Relaxed structures: P4/nmm TaMoN(001) on F-43m CdS(110)

8 cells of TaMoN(001) on 3 of CdS(110), with [100] along [001]; the film is strained by +1.2% and −4.6% in the plane and +1.2% along its normal. The learned potential PET-MAD placed the film on the substrate, for up to three pairs of terminations. DFT then relaxed up to 6 Å on each side of the interface, with the rest of the substrate held and the rest of the film rigid, and the same atoms of each slab alone.

The interface (33 Cd, 32 Mo, 32 N, 33 S and 32 Ta atoms), relaxed in r2SCAN+rVV10:
162
Lattice="0 5.862 0 -12.4352 0 0 0 0 50.4" pbc="T T F"
S -10.355 1.59 6.646
S -6.21 1.59 6.646
S -2.065 1.59 6.646
Cd -12.429 0.443 7.295
Cd -8.283 0.443 7.295
Cd -4.138 0.443 7.295
Cd -10.358 2.965 8.743
Cd -6.213 2.965 8.743
Cd -2.067 2.965 8.743
S -12.43 4.418 8.912
S -8.285 4.418 8.912
S -4.14 4.418 8.912
S -10.359 1.511 10.884
S -6.214 1.511 10.884
S -2.069 1.511 10.884
Cd -12.432 0.048 10.978
Cd -8.287 0.048 10.978
Cd -4.142 0.048 10.978
Cd -10.363 2.931 12.988
Cd -6.218 2.931 12.988
Cd -2.072 2.931 12.988
S -8.29 4.396 12.988
S -4.145 4.396 12.988
S 0 4.396 12.988
Cd -8.29 0 15.061
Cd -4.145 0 15.061
Cd 0 0 15.061
S -10.363 1.466 15.061
S -6.218 1.466 15.061
S -2.072 1.466 15.061
Cd -10.363 2.931 17.133
Cd -6.218 2.931 17.133
Cd -2.072 2.931 17.133
S -8.29 4.396 17.133
S -4.145 4.396 17.133
S 0 4.396 17.133
Cd -8.29 0 19.206
Cd -4.145 0 19.206
Cd 0 0 19.206
S -10.363 1.466 19.206
S -6.218 1.466 19.206
S -2.072 1.466 19.206
Cd -10.363 2.931 21.278
Cd -6.218 2.931 21.278
Cd -2.072 2.931 21.278
S -8.29 4.396 21.278
S -4.145 4.396 21.278
S 0 4.396 21.278
Cd -12.403 0.043 23.293
Cd -4.179 0.043 23.293
Cd -8.291 0.096 23.27
S -10.376 1.53 23.393
S -6.207 1.53 23.393
S -2.074 1.47 23.363
S -8.292 4.415 25.253
Cd -2.075 3.014 25.367
S -12.43 4.407 25.358
S -4.154 4.408 25.358
Cd -10.323 2.96 25.54
Cd -6.261 2.96 25.541
Cd -4.093 0.298 27.078
Cd -0.057 0.298 27.077
S -2.075 1.657 27.527
S -10.484 1.565 27.615
S -6.101 1.565 27.615
Cd -8.292 5.454 27.566
N -3.649 0.272 29.946
N -0.5 0.272 29.947
N -3.642 3.248 29.97
N -0.508 3.248 29.97
N -9.832 3.247 30.081
N -6.752 3.247 30.081
N -9.84 0.289 30.151
N -6.744 0.289 30.151
Ta -11.344 1.77 30.209
Ta -5.241 1.77 30.209
Ta -2.075 1.769 30.2
Ta -8.292 4.71 30.274
Ta -2.075 4.688 30.318
Ta -8.292 1.771 30.379
Ta -11.394 4.684 30.384
Ta -5.191 4.684 30.384
Mo -3.623 0.312 32.169
Mo -0.526 0.312 32.169
Mo -3.623 3.213 32.173
Mo -0.526 3.213 32.173
Mo -9.855 0.301 32.275
Mo -6.73 0.301 32.275
Mo -9.854 3.226 32.252
Mo -6.731 3.226 32.252
Mo -11.422 1.765 33.737
Mo -8.292 1.766 33.746
Mo -5.163 1.765 33.737
Mo -2.075 1.762 33.72
Mo -11.421 4.694 33.727
Mo -5.164 4.694 33.727
Mo -2.075 4.695 33.711
Mo -8.292 4.692 33.753
Ta -9.847 0.299 35.597
Ta -6.738 0.299 35.597
Ta -3.629 0.299 35.597
Ta -0.52 0.299 35.597
Ta -9.847 3.23 35.597
Ta -6.738 3.23 35.597
Ta -3.629 3.23 35.597
Ta -0.52 3.23 35.597
N -11.401 1.764 35.94
N -8.292 1.764 35.94
N -5.184 1.764 35.94
N -2.075 1.764 35.94
N -11.401 4.695 35.94
N -8.292 4.695 35.94
N -5.184 4.695 35.94
N -2.075 4.695 35.94
N -9.847 0.299 37.873
N -6.738 0.299 37.873
N -3.629 0.299 37.873
N -0.52 0.299 37.873
N -9.847 3.23 37.873
N -6.738 3.23 37.873
N -3.629 3.23 37.873
N -0.52 3.23 37.873
Ta -11.401 1.764 38.214
Ta -8.293 1.764 38.214
Ta -5.184 1.764 38.214
Ta -2.075 1.764 38.214
Ta -11.401 4.695 38.214
Ta -8.293 4.695 38.214
Ta -5.184 4.695 38.214
Ta -2.075 4.695 38.214
Mo -9.852 0.297 40.061
Mo -6.743 0.297 40.061
Mo -3.635 0.297 40.061
Mo -0.526 0.297 40.061
Mo -9.852 3.228 40.061
Mo -6.743 3.228 40.061
Mo -3.635 3.228 40.061
Mo -0.526 3.228 40.061
Mo -11.406 1.762 41.577
Mo -8.297 1.762 41.577
Mo -5.188 1.762 41.577
Mo -2.08 1.762 41.577
Mo -11.406 4.693 41.577
Mo -8.297 4.693 41.577
Mo -5.188 4.693 41.577
Mo -2.08 4.693 41.577
Ta -9.849 0.295 43.434
Ta -6.74 0.295 43.434
Ta -3.632 0.295 43.434
Ta -0.523 0.295 43.434
Ta -9.849 3.226 43.434
Ta -6.74 3.226 43.434
Ta -3.632 3.226 43.434
Ta -0.523 3.226 43.434
N -11.404 1.759 43.799
N -8.295 1.759 43.799
N -5.186 1.759 43.799
N -2.078 1.759 43.799
N -11.404 4.69 43.799
N -8.295 4.69 43.799
N -5.186 4.69 43.799
N -2.078 4.69 43.799

The strained slab of P4/nmm TaMoN(001) alone (32 Mo, 32 N and 32 Ta atoms), relaxed in r2SCAN+rVV10:
96
Lattice="0 5.862 0 -12.4352 0 0 0 0 26.88" pbc="T T F"
N -9.844 0.327 6.5
N -6.736 0.327 6.5
N -3.627 0.327 6.5
N -0.518 0.327 6.5
N -9.844 3.258 6.5
N -6.736 3.258 6.5
N -3.627 3.258 6.5
N -0.518 3.258 6.5
Ta -11.399 1.792 6.893
Ta -8.29 1.792 6.893
Ta -5.181 1.792 6.893
Ta -2.072 1.792 6.893
Ta -11.399 4.723 6.893
Ta -8.29 4.723 6.893
Ta -5.181 4.723 6.893
Ta -2.072 4.723 6.893
Mo -9.845 0.327 8.723
Mo -6.736 0.327 8.723
Mo -3.627 0.327 8.723
Mo -0.518 0.327 8.723
Mo -9.845 3.258 8.723
Mo -6.736 3.258 8.723
Mo -3.627 3.258 8.723
Mo -0.518 3.258 8.723
Mo -11.399 1.792 10.277
Mo -8.29 1.792 10.277
Mo -5.181 1.792 10.277
Mo -2.073 1.792 10.277
Mo -11.399 4.723 10.277
Mo -8.29 4.723 10.277
Mo -5.181 4.723 10.277
Mo -2.073 4.723 10.277
Ta -9.845 0.327 12.131
Ta -6.736 0.327 12.131
Ta -3.627 0.327 12.131
Ta -0.518 0.327 12.131
Ta -9.845 3.258 12.131
Ta -6.736 3.258 12.131
Ta -3.627 3.258 12.131
Ta -0.518 3.258 12.131
N -11.399 1.792 12.474
N -8.29 1.792 12.474
N -5.181 1.792 12.474
N -2.073 1.792 12.474
N -11.399 4.723 12.474
N -8.29 4.723 12.474
N -5.181 4.723 12.474
N -2.073 4.723 12.474
N -9.845 0.327 14.407
N -6.736 0.327 14.407
N -3.627 0.327 14.407
N -0.518 0.327 14.407
N -9.845 3.258 14.407
N -6.736 3.258 14.407
N -3.627 3.258 14.407
N -0.518 3.258 14.407
Ta -11.399 1.793 14.748
Ta -8.29 1.793 14.748
Ta -5.182 1.793 14.748
Ta -2.073 1.793 14.748
Ta -11.399 4.724 14.748
Ta -8.29 4.724 14.748
Ta -5.182 4.724 14.748
Ta -2.073 4.724 14.748
Mo -9.85 0.325 16.595
Mo -6.741 0.325 16.595
Mo -3.633 0.325 16.595
Mo -0.524 0.325 16.595
Mo -9.85 3.256 16.595
Mo -6.741 3.256 16.595
Mo -3.633 3.256 16.595
Mo -0.524 3.256 16.595
Mo -11.404 1.79 18.111
Mo -8.295 1.79 18.111
Mo -5.186 1.79 18.111
Mo -2.078 1.79 18.111
Mo -11.404 4.721 18.111
Mo -8.295 4.721 18.111
Mo -5.186 4.721 18.111
Mo -2.078 4.721 18.111
Ta -9.847 0.323 19.968
Ta -6.738 0.323 19.968
Ta -3.63 0.323 19.968
Ta -0.521 0.323 19.968
Ta -9.847 3.254 19.968
Ta -6.738 3.254 19.968
Ta -3.63 3.254 19.968
Ta -0.521 3.254 19.968
N -11.402 1.788 20.333
N -8.293 1.788 20.333
N -5.184 1.788 20.333
N -2.076 1.788 20.333
N -11.402 4.719 20.333
N -8.293 4.719 20.333
N -5.184 4.719 20.333
N -2.076 4.719 20.333
